Relaxed point defects in BaGe7N10 (Pc)

Each is one defect in a periodic cell, named by the atoms that it adds and removes. Nearby atoms may have rearranged, and its site needn't be the most stable one. Unless it was free, the lattice is the bulk crystal's, which may come from another functional.

One interstitial N atom (Ba4Ge28N41, charge +2, atomic moments summing to 0.8 μB), loosely relaxed in r2SCAN:
73
Lattice="7.248 -7.0675 -0.007 7.248 7.0675 -0.007 -2.8049 0 9.7719" pbc="T T T"
N 3.522 0.81 0.012
N 7.643 -2.53 0.342
Ba 7.399 0.67 0.285
N 7.665 4.159 0.316
Ge 5.906 4.225 0.928
Ge 5.875 -2.604 0.952
N 10.097 -3.814 1.402
N 10.131 3.162 1.436
Ge 3.908 -0.223 1.513
Ge 11.407 -0.196 1.526
N 5.516 -0.954 1.623
N 5.634 5.86 1.637
Ge 8.884 -2.458 1.689
Ge 8.836 4.421 1.695
N 2.201 -0.92 1.822
N 9.652 -0.817 1.813
N 5.72 2.753 2.146
N 5.723 -3.962 2.198
Ge 3.987 2.808 2.738
Ge 4.034 -4.341 2.801
N 3.553 0.95 3.145
N 11.206 0.91 3.062
N 0.238 1.074 3.08
N 7.79 0.941 3.191
Ge 1.725 0.157 3.253
Ge 9.44 0.256 3.339
N 8.012 4.096 3.326
N 8.148 -2.83 3.362
Ge 6.993 -4.311 3.475
Ge 7.022 2.53 3.485
N 4.35 0.665 4.299
N 3.816 3.761 4.278
N 3.602 -3.481 4.357
Ge 1.989 -2.674 4.675
Ge 9.412 -2.57 4.682
N 1.917 -0.848 4.779
Ba 5.86 6.456 4.827
N 9.701 -0.78 4.863
Ba 6.42 -0.906 5.054
N 6.249 -4.077 5.202
N 6.336 2.675 5.241
N 3.837 1.111 5.511
Ge 4.589 2.863 5.701
Ge 4.48 -4.214 5.837
Ge 2.348 0.187 6.215
N 8.817 -3.264 6.266
N 1.525 -3.245 6.343
Ge 9.97 0.228 6.409
N 4.241 -5.891 6.486
Ge 7.409 -4.404 6.579
Ge 7.536 2.516 6.634
N 8.243 0.856 6.739
N 0.766 0.964 6.745
N 4.344 -2.802 7.077
N 4.34 3.882 7.17
Ge 2.612 -2.57 7.658
Ge 2.625 4.333 7.677
N 2.408 -0.74 7.837
N 9.792 -0.925 7.915
N -0.943 -1.117 8.014
N 6.4 -0.919 8.098
N 6.636 -4.087 8.24
Ge 0.587 -0.204 8.222
Ge 8.039 -0.208 8.271
N 6.722 2.764 8.284
Ge 5.621 -2.519 8.396
Ge 5.675 4.309 8.399
N 2.219 3.475 9.234
N 2.17 -3.307 9.263
Ge 0.625 2.625 9.559
Ge 8.017 2.615 9.603
Ba 4.478 -6.482 9.664
N 8.537 0.848 9.74

One interstitial N atom (Ba4Ge28N41, charge -2, atomic moments summing to 0.7 μB), loosely relaxed in r2SCAN:
73
Lattice="7.248 -7.0675 -0.007 7.248 7.0675 -0.007 -2.8049 0 9.7719" pbc="T T T"
Ba 7.22 0.557 0.007
N 3.912 0.84 0.015
Ba 7.288 -6.492 0.057
N 7.64 -2.785 0.271
N 7.645 4.338 0.338
Ge 5.883 -2.773 0.937
Ge 5.878 4.287 0.909
N 10.165 -3.792 1.386
Ge 11.202 -0.181 1.438
N 10.125 3.271 1.405
Ge 8.837 -2.529 1.641
N 12.706 -1.154 1.585
N 5.516 -1.131 1.63
Ge 3.974 -0.186 1.572
N 9.466 -0.82 1.736
Ge 8.872 4.6 1.696
N 2.26 -0.791 1.912
N 5.765 2.898 2.149
N 5.732 -4.162 2.163
Ge 4.006 -4.371 2.759
Ge 4.028 2.713 2.766
N 0.26 0.868 2.935
N 11.021 0.891 2.984
N 3.834 0.928 3.074
N 7.685 0.989 3.229
N 7.971 -2.763 3.258
Ge 9.279 0.169 3.329
N 8.069 4.212 3.345
Ge 7.095 -4.475 3.487
Ge 1.997 0.452 3.495
Ge 7.043 2.649 3.476
N 3.642 -3.492 4.323
N 3.826 3.752 4.287
Ge 9.282 -2.817 4.612
N 1.576 2.08 4.585
Ba 5.63 6.294 4.589
Ge 2.077 -2.567 4.683
Ba 5.806 -0.755 4.689
N 9.644 -0.913 4.787
N 2.426 -0.788 4.85
N 6.237 -4.271 5.17
N 6.291 2.852 5.2
Ge 4.503 -4.326 5.777
Ge 4.516 2.8 5.782
N 1.526 -3.234 6.308
N 8.673 -3.096 6.339
Ge 9.841 0.163 6.3
N 11.387 1.065 6.321
Ge 7.593 -4.61 6.376
Ge 2.603 0.247 6.386
N 4.166 1.152 6.439
N 8.109 0.852 6.646
Ge 7.477 2.556 6.565
N 0.882 0.791 6.829
N 4.364 -2.946 7.041
N 4.362 4.199 7.051
Ge 2.614 4.429 7.643
Ge 2.65 -2.672 7.654
N 2.51 -0.878 7.95
N 9.696 -0.837 7.909
N 6.72 -4.24 8.152
N 6.33 -1.023 8.249
Ge 7.916 -0.212 8.184
N 6.662 2.855 8.223
Ge 5.679 -2.705 8.332
Ge 0.735 -0.254 8.327
N -0.856 -1.044 8.419
Ge 5.629 4.412 8.396
N 2.22 -3.507 9.218
N 2.263 3.522 9.194
Ge 0.682 2.61 9.528
Ge 7.917 2.642 9.563
N 8.281 0.853 9.677

One interstitial Ba atom (Ba5Ge28N40, charge +2), loosely relaxed in r2SCAN:
73
Lattice="7.248 -7.0675 -0.007 7.248 7.0675 -0.007 -2.8049 0 9.7719" pbc="T T T"
N 11.461 0.884 0.114
Ba 7.341 0.761 0.191
N 7.607 4.053 0.295
N 7.615 -2.464 0.366
Ge 5.819 -2.56 0.871
Ge 5.85 4.15 0.938
Ge 3.652 -0.109 1.212
N 5.284 -0.874 1.285
N 10.17 -3.655 1.36
N 10.091 3.136 1.459
Ge 11.434 -0.226 1.621
Ge 8.884 -2.405 1.704
Ge 8.742 4.364 1.688
N 5.636 5.797 1.654
N 2.097 -0.993 1.812
N 9.662 -0.774 1.866
N 5.698 2.683 2.149
N 5.619 -3.678 2.357
Ge 3.933 2.669 2.715
Ge 3.974 -4.375 2.834
N 3.44 0.922 2.789
N 7.433 -5.931 3.071
N 11.239 0.899 3.143
Ge 1.731 0.243 3.197
N 7.762 0.857 3.311
N 7.912 4.051 3.33
N 8.166 -2.771 3.393
Ge 9.448 0.253 3.401
Ge 6.973 -4.233 3.49
Ge 6.961 2.458 3.518
Ba 4.634 -1.202 3.855
N 3.788 3.542 4.318
N 3.424 -3.589 4.418
Ge 1.826 -2.662 4.701
Ge 9.496 -2.616 4.688
N 2.005 -0.822 4.733
Ba 5.874 6.381 4.816
N 9.778 -0.792 4.937
N 6.194 -3.906 5.196
N 6.323 2.479 5.288
Ba 7.009 -0.727 5.671
Ge 4.531 2.572 5.761
Ge 4.457 -4.179 5.889
N 4.091 0.842 5.992
Ge 2.424 0.24 6.25
N 8.745 -3.154 6.281
N 8.627 3.917 6.374
N 4.356 -5.863 6.548
Ge 7.374 -4.364 6.536
Ge 10.113 0.217 6.505
N 0.699 0.976 6.557
Ge 7.523 2.51 6.683
N 8.458 0.966 6.975
N 4.292 -2.675 7.056
N 4.33 3.846 7.096
Ge 2.532 -2.518 7.667
Ge 2.653 4.276 7.677
N -1.081 -1.15 7.948
N 2.226 -0.726 7.851
N 9.872 -0.971 7.979
Ge 0.417 -0.177 8.028
N 6.584 -3.971 8.171
N 6.521 -0.865 8.321
N 6.7 2.733 8.329
Ge 5.583 -2.431 8.414
Ge 5.606 4.263 8.367
Ge 8.197 -0.19 8.467
N 2.23 -3.432 9.222
N 2.22 3.371 9.208
Ge 0.53 2.704 9.508
N 0.338 0.882 9.553
Ge 8.009 2.604 9.631
Ba 4.491 -6.519 9.69

One interstitial Ge atom (Ba4Ge29N40, charge +4), loosely relaxed in r2SCAN:
73
Lattice="7.248 -7.0675 -0.007 7.248 7.0675 -0.007 -2.8049 0 9.7719" pbc="T T T"
Ba 7.065 -6.315 0.167
N 7.618 -2.833 0.317
N 7.609 4.237 0.357
Ge 3.425 -0.725 0.723
Ge 5.884 -2.814 0.935
Ge 5.828 4.297 0.886
N 10.165 -3.759 1.384
N 5.184 -1.101 1.435
N 10.224 3.4 1.409
Ge 11.117 -0.222 1.492
Ge 8.811 -2.565 1.667
N 12.645 -1.198 1.672
N 9.355 -0.839 1.696
Ge 8.764 4.451 1.748
N 2.024 -0.854 1.828
N 5.697 2.8 2.14
N 5.703 -4.171 2.216
Ge 5.56 0.542 2.244
Ge 3.943 -4.387 2.809
Ge 3.931 2.836 2.814
N 10.804 0.895 2.992
N 7.26 0.855 3.121
N 3.95 1.004 3.058
Ge 9.057 0.134 3.236
N 0.599 1.09 3.182
N 8.058 -2.845 3.335
Ge 2.19 0.248 3.285
N 8.077 4.091 3.408
Ge 7.046 -4.398 3.511
Ge 6.923 2.676 3.566
N 3.743 3.828 4.327
N 3.59 -3.597 4.404
Ba 5.813 6.403 4.579
Ge 2.096 -2.599 4.737
Ge 9.289 -2.549 4.679
N 2.603 -0.826 4.737
N 9.279 -0.733 4.846
N 6.279 -4.137 5.214
Ba 5.882 -0.929 5.347
N 6.274 2.883 5.256
Ge 4.517 -4.357 5.832
Ge 4.509 2.936 5.81
Ge 2.649 0.277 6.217
N 8.912 -3.349 6.278
Ge 9.872 0.252 6.345
N 11.505 0.997 6.338
N 1.412 -3.048 6.368
N 4.111 1.288 6.424
N 0.814 0.831 6.469
Ge 7.486 -4.482 6.55
Ge 7.483 2.637 6.624
N 8.197 0.989 6.76
N 4.348 -2.945 7.069
N 4.46 4.332 7.106
Ge 2.635 -2.597 7.659
Ge 2.664 4.434 7.656
N 2.569 -0.764 7.798
N 9.674 -0.851 7.882
Ge 0.829 -0.096 8.036
N 6.35 -1.022 8.066
N 6.689 -4.197 8.216
Ge 7.946 -0.18 8.215
N 6.636 2.829 8.277
Ge 5.626 -2.665 8.383
Ge 5.693 4.417 8.496
N -0.323 -1.262 8.861
Ba 4.54 0.884 9.132
N 2.214 -3.462 9.221
N 2.274 3.487 9.178
N 1.105 0.857 9.65
Ge 0.676 2.634 9.558
Ge 7.937 2.631 9.588
N 8.314 0.839 9.741

One interstitial Ge atom (Ba4Ge29N40, charge +2), relaxed in r2SCAN:
73
Lattice="7.248 -7.0675 -0.007 7.248 7.0675 -0.007 -2.8049 0 9.7719" pbc="T T T"
N 10.926 0.763 0.052
N 7.618 4.098 0.292
N 7.67 -2.636 0.378
Ge 8.974 0.107 0.358
Ge 5.884 -2.7 0.885
Ge 5.883 4.254 0.985
N 5.453 -1.043 1.434
Ge 3.851 -0.264 1.419
N 10.243 3.318 1.368
N 10.066 -3.902 1.472
Ge 11.496 -0.19 1.645
N 2.113 -0.913 1.732
Ge 8.808 4.419 1.651
N 5.737 5.934 1.668
Ge 8.873 -2.57 1.758
N 9.717 -0.906 1.887
N 5.767 -4.033 2.178
N 5.687 2.804 2.179
Ge 4.057 -4.282 2.769
Ge 3.949 2.566 2.799
N 3.707 0.764 2.997
N 11.143 0.977 3.065
N 0.389 1.092 3.123
Ge 1.911 0.183 3.249
N 8.058 4.021 3.296
N 8.086 -2.762 3.414
Ge 9.424 0.239 3.437
Ge 7.036 -4.335 3.485
N 7.772 0.874 3.456
Ge 7.003 2.506 3.485
N 3.712 -3.34 4.301
N 3.554 3.371 4.388
Ba 5.749 -0.819 4.494
Ge 2.013 -2.683 4.641
Ge 9.374 -2.596 4.743
N 1.961 -0.862 4.783
N 9.977 -0.856 4.843
Ba 5.957 6.524 4.882
N 6.263 -4.16 5.188
N 6.246 2.68 5.215
Ge 4.502 -4.173 5.794
Ge 4.476 2.586 5.794
N 8.855 3.626 6.245
Ge 2.47 0.126 6.253
N 4.095 0.89 6.317
N 8.654 -3.063 6.367
Ge 10.013 0.233 6.369
N 4.225 -5.821 6.469
Ge 7.488 2.439 6.547
Ge 7.421 -4.417 6.578
N 8.221 0.765 6.703
N 0.85 0.974 6.724
N 4.366 -2.728 7.035
N 4.272 3.81 7.189
Ge 2.592 -2.707 7.621
Ge 2.614 4.383 7.701
N 2.224 -0.93 7.812
N 9.904 -0.86 7.946
N -1.071 -1.079 7.981
Ge 0.5 -0.231 8.13
N 6.572 -4.16 8.224
Ge 8.154 -0.268 8.214
N 6.751 2.822 8.218
Ge 5.576 -2.612 8.429
Ge 5.611 4.312 8.355
N 6.633 -1.129 8.689
Ba 3.577 1.212 9.147
N 2.377 -3.65 9.181
N 2.093 3.611 9.29
Ge 0.533 2.645 9.588
Ge 8 2.635 9.552
Ba 4.604 -6.412 9.727
N 0.776 0.816 9.67

One interstitial Ge atom (Ba4Ge29N40, charge +3, atomic moments summing to 0.7 μB), loosely relaxed in r2SCAN:
73
Lattice="7.248 -7.0675 -0.007 7.248 7.0675 -0.007 -2.8049 0 9.7719" pbc="T T T"
N 10.905 0.762 0.055
N 7.627 4.082 0.289
N 7.664 -2.597 0.386
Ge 9.006 0.094 0.404
Ge 5.876 -2.693 0.893
Ge 5.893 4.257 0.965
Ge 3.846 -0.253 1.42
N 10.238 3.31 1.376
N 5.439 -1.049 1.473
N 2.815 3.157 1.47
Ge 11.541 -0.19 1.637
Ge 8.812 4.428 1.645
N 2.108 -0.904 1.727
N 5.772 5.93 1.665
Ge 8.868 -2.591 1.762
N 9.748 -0.932 1.896
N 5.769 -4.041 2.176
N 5.683 2.803 2.161
Ge 4.06 -4.28 2.772
Ge 3.942 2.568 2.794
N 3.704 0.771 3
N 11.163 0.971 3.057
N 0.384 1.085 3.163
Ge 1.91 0.185 3.25
N 7.779 0.874 3.317
N 8.066 4.023 3.296
N 8.084 -2.766 3.417
Ge 9.485 0.201 3.427
Ge 7.031 -4.34 3.492
Ge 6.969 2.561 3.474
N 3.704 -3.357 4.31
N 3.582 3.4 4.378
Ba 5.657 -0.876 4.517
Ge 2.013 -2.68 4.649
Ge 9.372 -2.608 4.743
N 1.993 -0.861 4.782
N 9.944 -0.851 4.858
Ba 5.975 6.528 4.921
N 6.255 -4.148 5.192
N 6.26 2.606 5.201
Ge 4.499 -4.179 5.804
Ge 4.473 2.582 5.788
Ge 2.46 0.136 6.259
N 4.087 0.897 6.322
N 8.842 3.636 6.251
N 8.658 -3.068 6.365
Ge 10.021 0.236 6.389
N 4.233 -5.826 6.487
Ge 7.416 -4.412 6.579
Ge 7.492 2.44 6.558
N 8.216 0.76 6.673
N 0.832 0.973 6.721
N 4.356 -2.726 7.033
N 4.286 3.832 7.165
Ge 2.585 -2.699 7.626
Ge 2.621 4.379 7.693
N 2.225 -0.923 7.818
N -1.066 -1.08 7.99
N 9.88 -0.863 7.954
Ge 0.503 -0.229 8.135
N 6.575 -4.134 8.227
Ge 8.13 -0.26 8.196
N 6.742 2.809 8.222
Ge 5.554 -2.605 8.433
Ge 5.614 4.313 8.354
N 6.576 -1.078 8.682
Ba 3.598 1.202 9.142
N 2.374 -3.644 9.186
N 2.104 3.606 9.282
Ge 0.542 2.648 9.58
Ge 7.999 2.644 9.556
Ba 4.623 -6.414 9.718
N 0.794 0.823 9.667

N in place of one Ba atom (Ba3Ge28N41, charge +1), loosely relaxed in r2SCAN:
72
Lattice="7.248 -7.0675 -0.007 7.248 7.0675 -0.007 -2.8049 0 9.7719" pbc="T T T"
N 7.636 -2.638 0.264
N 7.743 4.308 0.274
Ge 6.139 3.677 0.652
Ge 5.889 -2.782 0.92
N 10.213 -3.733 1.33
N 12.94 -0.59 1.363
Ge 10.906 0.111 1.407
N 10.135 3.227 1.392
Ge 4.065 -0.214 1.52
Ge 8.829 -2.581 1.637
N 5.59 -1.139 1.631
N 6.769 6.662 1.607
Ge 8.912 4.545 1.7
N 2.37 -0.889 1.862
N 9.512 -0.908 1.896
N 5.738 -4.183 2.152
N 5.74 3.019 2.241
Ge 3.968 2.733 2.744
Ge 4.016 -4.317 2.765
N 3.826 0.942 3.006
N 10.998 0.937 3.023
N 7.674 1.048 3.135
N 8.082 -2.928 3.29
Ge 2.079 0.237 3.323
N 8.081 4.247 3.337
Ge 9.233 0.23 3.416
Ge 7.008 -4.451 3.475
N 0.46 0.961 3.504
Ge 7.069 2.688 3.526
N 3.678 -3.446 4.315
N 3.698 3.658 4.281
Ge 9.315 -2.611 4.625
Ge 2.105 -2.56 4.678
N 2.491 -0.785 4.828
Ba 5.774 -0.696 4.805
N 9.49 -0.819 4.883
N 6.257 -4.235 5.189
N 6.263 2.861 5.192
Ba 5.988 6.431 5.229
Ge 4.487 -4.31 5.769
Ge 4.489 2.819 5.765
N 8.813 -3.324 6.221
N 11.399 1.062 6.205
N 1.506 -3.211 6.275
Ge 9.856 0.225 6.405
Ge 2.641 0.259 6.359
N 4.181 1.17 6.415
Ge 7.473 -4.524 6.529
Ge 7.46 2.593 6.554
N 0.91 0.877 6.723
N 8.129 0.918 6.662
N 4.318 -2.961 7.034
N 4.339 4.228 7.012
Ge 2.612 -2.656 7.627
Ge 2.598 4.41 7.573
N -0.777 -1.078 7.912
N 2.508 -0.851 7.888
N 9.567 -0.902 7.905
N 6.241 -1.042 7.996
Ge 7.819 -0.241 8.087
N 6.701 -4.175 8.177
Ge 0.739 -0.223 8.233
N 6.623 2.884 8.189
Ge 5.601 -2.698 8.321
Ge 5.655 4.478 8.288
N 2.236 3.385 9.077
N 2.166 -3.427 9.212
Ge 0.601 2.531 9.537
Ge 7.891 2.702 9.503
Ba 4.483 0.402 9.599
N 8.044 0.863 9.588
N 1.122 0.801 9.736

N in place of one Ba atom (Ba3Ge28N41, charge -1), loosely relaxed in r2SCAN:
72
Lattice="7.248 -7.0675 -0.007 7.248 7.0675 -0.007 -2.8049 0 9.7719" pbc="T T T"
N 7.621 -2.771 0.279
N 7.749 4.256 0.308
Ge 6.003 4.133 0.783
Ge 5.875 -2.808 0.947
N 10.254 -3.689 1.347
N 12.849 -1.032 1.263
Ge 11.029 -0.175 1.384
N 13.737 -0.238 1.433
N 10.113 3.212 1.432
Ge 4.097 -0.202 1.547
N 5.622 -1.138 1.636
Ge 8.801 -2.6 1.653
Ge 8.898 4.565 1.702
N 9.35 -0.877 1.814
N 2.415 -0.892 1.904
N 5.717 -4.171 2.214
N 5.758 2.998 2.199
Ge 3.988 -4.446 2.764
Ge 4.019 2.752 2.755
N 11.01 0.808 2.969
N 3.859 0.959 3.032
N 7.674 1.09 3.19
N 8.068 -2.989 3.303
Ge 9.222 0.216 3.341
Ge 2.129 0.22 3.374
N 8.085 4.285 3.363
Ge 7.002 -4.513 3.499
Ge 7.047 2.735 3.505
N 0.571 0.979 3.743
N 3.597 -3.623 4.339
N 3.707 3.695 4.287
Ge 9.291 -2.638 4.63
Ge 2.125 -2.591 4.697
Ba 5.858 -0.599 4.826
N 2.621 -0.833 4.855
N 9.333 -0.832 4.853
N 6.233 -4.292 5.222
N 6.253 2.899 5.199
Ba 6.04 6.379 5.196
Ge 4.462 -4.391 5.8
Ge 4.482 2.858 5.785
N 8.841 -3.391 6.224
N 11.364 0.968 6.204
N 1.474 -3.176 6.307
Ge 2.67 0.229 6.391
Ge 9.783 0.18 6.372
N 4.18 1.196 6.413
Ge 7.478 -4.564 6.542
Ge 7.435 2.617 6.574
N 8.084 0.931 6.677
N 0.934 0.842 6.76
N 4.332 4.266 7.032
N 4.288 -3.062 7.083
Ge 2.579 4.378 7.605
Ge 2.596 -2.677 7.671
N -0.746 -1.109 7.925
N 2.538 -0.866 7.934
N 9.491 -0.93 7.868
N 6.191 -1.054 7.973
Ge 7.768 -0.222 8.122
N 6.742 -4.173 8.2
N 6.6 2.882 8.208
Ge 5.589 -2.722 8.339
Ge 0.753 -0.236 8.275
Ge 5.63 4.477 8.353
N 2.304 3.4 9.134
N 2.107 -3.434 9.255
Ge 7.845 2.639 9.549
Ge 0.681 2.569 9.553
Ba 4.481 0.537 9.708
N 7.944 0.819 9.652
N 1.126 0.809 9.765

N in place of one Ba atom (Ba3Ge28N41, charge -3), loosely relaxed in r2SCAN:
72
Lattice="7.248 -7.0675 -0.007 7.248 7.0675 -0.007 -2.8049 0 9.7719" pbc="T T T"
N 3.8 0.746 0.014
N 10.608 0.775 -0.003
Ba 7.269 0.661 0.111
N 7.607 -2.752 0.333
N 7.725 4.079 0.309
N 6.868 -6.784 0.699
Ge 5.874 4.371 0.886
Ge 5.85 -2.828 0.971
N 10.173 -3.811 1.379
Ge 11.316 -0.27 1.521
N 10.156 3.239 1.454
Ge 4 -0.252 1.567
Ge 8.827 -2.593 1.694
N 5.539 -1.171 1.666
Ge 8.838 4.479 1.697
N 2.311 -0.945 1.934
N 9.459 -0.918 1.874
N 5.747 2.815 2.141
N 5.698 -4.206 2.232
Ge 4.026 2.692 2.749
Ge 3.962 -4.444 2.818
N 3.769 0.9 3.058
N 10.971 0.86 3.119
N 8.056 -3.019 3.34
Ge 9.25 0.184 3.349
N 7.646 0.989 3.251
Ge 2.039 0.185 3.392
N 8.047 4.185 3.376
Ge 6.971 -4.523 3.528
Ge 6.98 2.638 3.491
N 0.438 0.907 3.659
N 3.703 3.651 4.286
N 3.652 -3.51 4.366
Ge 9.297 -2.668 4.657
Ge 2.079 -2.627 4.706
N 2.483 -0.851 4.889
N 9.351 -0.87 4.887
Ba 5.839 -0.629 4.877
N 6.231 2.829 5.22
Ba 5.879 6.403 5.171
N 6.201 -4.327 5.256
Ge 4.423 -4.388 5.829
Ge 4.455 2.823 5.8
N 8.838 -3.434 6.243
N 11.301 0.983 6.276
N 8.743 3.798 6.309
Ge 9.743 0.128 6.421
Ge 2.614 0.208 6.418
N 4.139 1.148 6.389
Ge 7.446 -4.565 6.582
Ge 7.422 2.559 6.59
N 8.052 0.868 6.731
N 0.882 0.831 6.779
N 4.299 4.228 7.044
N 4.27 -3.07 7.129
Ge 2.568 -2.707 7.698
Ge 2.552 4.304 7.679
N -0.787 -1.178 7.889
N 9.452 -0.984 7.918
N 6.167 -1.072 7.955
N 2.476 -0.893 7.953
N 6.731 -4.16 8.235
Ge 7.735 -0.239 8.231
N 6.608 2.853 8.213
Ge 0.679 -0.27 8.276
Ge 5.568 -2.716 8.388
Ge 5.596 4.413 8.386
N 2.363 3.255 9.158
N 2.108 -3.496 9.273
N 4.498 -6.182 9.641
Ge 0.705 2.55 9.569
Ge 7.828 2.571 9.583

N in place of one Ba atom (Ba3Ge28N41, charge -5), loosely relaxed in r2SCAN:
72
Lattice="7.248 -7.0675 -0.007 7.248 7.0675 -0.007 -2.8049 0 9.7719" pbc="T T T"
N 7.669 -2.65 0.252
N 7.72 4.291 0.295
N 13.084 -0.635 0.743
Ge 5.923 -2.76 0.883
Ge 5.86 4.608 1.05
N 2.736 3.069 1.426
N 10.2 3.31 1.374
Ge 11.447 -0.415 1.489
Ge 4.149 -0.101 1.512
Ge 8.884 -2.541 1.648
N 5.656 -1.091 1.562
Ge 8.913 4.62 1.633
N 9.465 -0.813 1.675
N 2.468 -0.843 1.899
N 5.936 2.753 1.958
N 5.793 -4.127 2.159
N 4.639 4.918 2.549
Ge 4.053 -4.411 2.691
Ge 4.153 3.043 2.72
N 11.135 0.854 2.931
N 3.969 1.054 2.975
Ge 9.393 0.202 3.24
N 8.062 -2.844 3.32
Ge 2.236 0.365 3.327
N 8.121 4.281 3.31
Ge 7.058 2.702 3.406
Ge 7.083 -4.441 3.458
N 7.873 1.1 3.535
N 0.588 1.006 3.614
N 3.712 -3.475 4.24
N 3.377 3.182 4.45
Ge 2.168 -2.531 4.617
Ge 9.318 -2.643 4.684
N 9.682 -0.855 4.747
Ba 5.78 6.334 4.719
N 2.645 -0.759 4.821
Ba 5.95 -0.575 4.856
N 6.227 2.979 5.144
N 6.275 -4.272 5.18
Ge 4.495 -4.304 5.724
Ge 4.481 2.784 5.852
N 11.345 1.08 6.122
N 1.582 -3.229 6.215
N 8.656 -3.122 6.323
Ge 9.776 0.249 6.261
Ge 2.743 0.236 6.396
Ge 7.489 -4.505 6.549
Ge 7.441 2.668 6.498
N 8.05 0.952 6.615
N 4.308 1.12 6.57
N 1.059 0.96 6.747
N 4.342 -2.975 7.029
N 4.273 4.206 7.08
Ge 2.626 -2.679 7.622
N -0.751 -1.078 7.749
Ge 2.536 4.483 7.707
N 9.546 -0.798 7.757
N 6.313 -1.066 7.891
N 2.509 -0.878 7.897
N 6.693 -4.223 8.203
Ge 0.725 -0.187 8.188
Ge 7.845 -0.144 8.163
N 6.662 2.988 8.152
Ge 5.646 -2.683 8.319
Ge 5.607 4.551 8.356
N 2.182 -3.474 9.198
N 2.139 3.72 9.31
Ge 7.878 2.614 9.508
Ge 0.674 2.622 9.587
Ba 4.613 0.634 9.721
N 1.146 0.837 9.68
N 7.831 0.824 9.721

N in place of one Ba atom (Ba3Ge28N41, charge +2, atomic moments summing to 0.7 μB), loosely relaxed in r2SCAN:
72
Lattice="7.248 -7.0675 -0.007 7.248 7.0675 -0.007 -2.8049 0 9.7719" pbc="T T T"
N 7.639 -2.65 0.272
N 7.736 4.34 0.274
Ge 6.141 3.687 0.655
Ge 5.893 -2.782 0.924
N 10.199 -3.751 1.34
N 12.955 -0.536 1.347
Ge 10.923 0.106 1.419
N 10.104 3.209 1.402
Ge 4.083 -0.218 1.519
Ge 8.831 -2.582 1.643
N 6.794 6.707 1.563
N 5.603 -1.146 1.651
Ge 8.908 4.557 1.701
N 2.386 -0.888 1.858
N 9.516 -0.904 1.887
N 5.738 -4.19 2.151
N 5.739 3.049 2.249
Ge 3.971 2.73 2.747
Ge 4.014 -4.318 2.75
N 3.846 0.938 3.008
N 10.994 0.942 3.041
N 7.653 1.052 3.165
N 8.075 -2.913 3.297
Ge 2.1 0.238 3.318
N 8.078 4.262 3.344
Ge 9.218 0.242 3.387
Ge 7.017 -4.454 3.464
N 0.482 0.968 3.516
Ge 7.062 2.704 3.53
N 3.666 -3.456 4.307
N 3.689 3.645 4.288
Ge 9.316 -2.621 4.628
Ge 2.1 -2.558 4.683
N 2.489 -0.788 4.828
Ba 5.799 -0.647 4.76
N 9.521 -0.813 4.85
N 6.268 -4.258 5.188
N 6.258 2.901 5.195
Ba 6.125 6.316 5.184
Ge 4.521 -4.233 5.736
Ge 4.485 2.821 5.775
N 11.352 1.056 6.134
N 8.788 -3.285 6.234
N 1.513 -3.232 6.274
Ge 9.76 0.168 6.388
Ge 2.658 0.252 6.36
N 4.192 1.17 6.424
Ge 7.487 -4.529 6.536
Ge 7.443 2.601 6.558
N 0.927 0.876 6.714
N 8.087 0.91 6.669
N 4.331 4.238 7.016
N 4.302 -3.044 7.097
Ge 2.59 -2.667 7.643
Ge 2.597 4.409 7.586
N -0.772 -1.068 7.879
N 2.514 -0.864 7.883
N 9.562 -0.891 7.911
N 6.234 -1.065 7.985
Ge 7.794 -0.242 8.114
N 6.695 -4.208 8.181
Ge 0.747 -0.219 8.228
N 6.612 2.893 8.193
Ge 5.613 -2.72 8.346
Ge 5.65 4.496 8.29
N 2.219 3.41 9.094
N 2.141 -3.417 9.231
Ge 0.602 2.521 9.547
Ge 7.871 2.702 9.512
Ba 4.47 0.381 9.581
N 8.045 0.865 9.602
N 1.147 0.797 9.734

N in place of one Ba atom (Ba3Ge28N41, charge -2, atomic moments summing to 0.8 μB), loosely relaxed in r2SCAN:
72
Lattice="7.248 -7.0675 -0.007 7.248 7.0675 -0.007 -2.8049 0 9.7719" pbc="T T T"
N 3.853 0.759 0.018
Ba 7.268 0.58 0.058
N 7.593 -2.767 0.323
N 7.662 4.247 0.35
N 6.938 -6.628 0.563
Ge 5.835 4.365 0.903
Ge 5.842 -2.835 0.979
N 10.158 -3.827 1.395
Ge 11.245 -0.349 1.457
N 10.086 3.179 1.467
Ge 4.029 -0.242 1.577
Ge 8.798 -2.63 1.692
N 5.56 -1.174 1.675
Ge 8.842 4.502 1.727
N 9.445 -0.951 1.847
N 2.347 -0.939 1.941
N 5.688 -4.219 2.233
N 5.73 2.915 2.177
Ge 3.955 -4.497 2.799
Ge 4.006 2.7 2.775
N 11.026 0.771 3.036
N 3.806 0.904 3.075
N 7.683 1.037 3.189
N 8.039 -3.026 3.343
Ge 9.254 0.171 3.322
Ge 2.069 0.182 3.406
N 8.036 4.229 3.397
Ge 6.967 -4.542 3.532
Ge 6.998 2.668 3.5
N 0.461 0.897 3.656
N 3.687 3.657 4.307
N 3.59 -3.622 4.365
Ge 9.276 -2.667 4.661
Ge 2.081 -2.638 4.723
N 2.529 -0.868 4.895
N 9.303 -0.861 4.87
Ba 5.867 -0.586 4.874
N 6.224 2.807 5.222
Ba 5.94 6.373 5.217
N 6.203 -4.338 5.259
Ge 4.426 -4.42 5.831
Ge 4.447 2.82 5.811
N 11.314 0.945 6.25
N 8.831 -3.432 6.252
N 8.705 3.823 6.329
Ge 9.737 0.135 6.399
Ge 2.628 0.194 6.427
N 4.14 1.153 6.425
Ge 7.45 -4.579 6.583
Ge 7.398 2.568 6.614
N 8.047 0.882 6.733
N 0.893 0.817 6.784
N 4.258 -3.1 7.129
N 4.302 4.223 7.062
Ge 2.561 -2.72 7.708
Ge 2.551 4.321 7.67
N -0.77 -1.18 7.922
N 9.458 -0.974 7.897
N 6.158 -1.077 7.971
N 2.494 -0.905 7.965
N 6.74 -4.166 8.236
Ge 7.739 -0.257 8.202
Ge 0.703 -0.274 8.293
N 6.571 2.838 8.255
Ge 5.562 -2.734 8.378
Ge 5.581 4.431 8.41
N 2.322 3.349 9.202
N 2.077 -3.484 9.29
N 4.57 -6.025 9.508
Ge 0.689 2.549 9.584
Ge 7.822 2.557 9.597
N 7.885 0.745 9.752
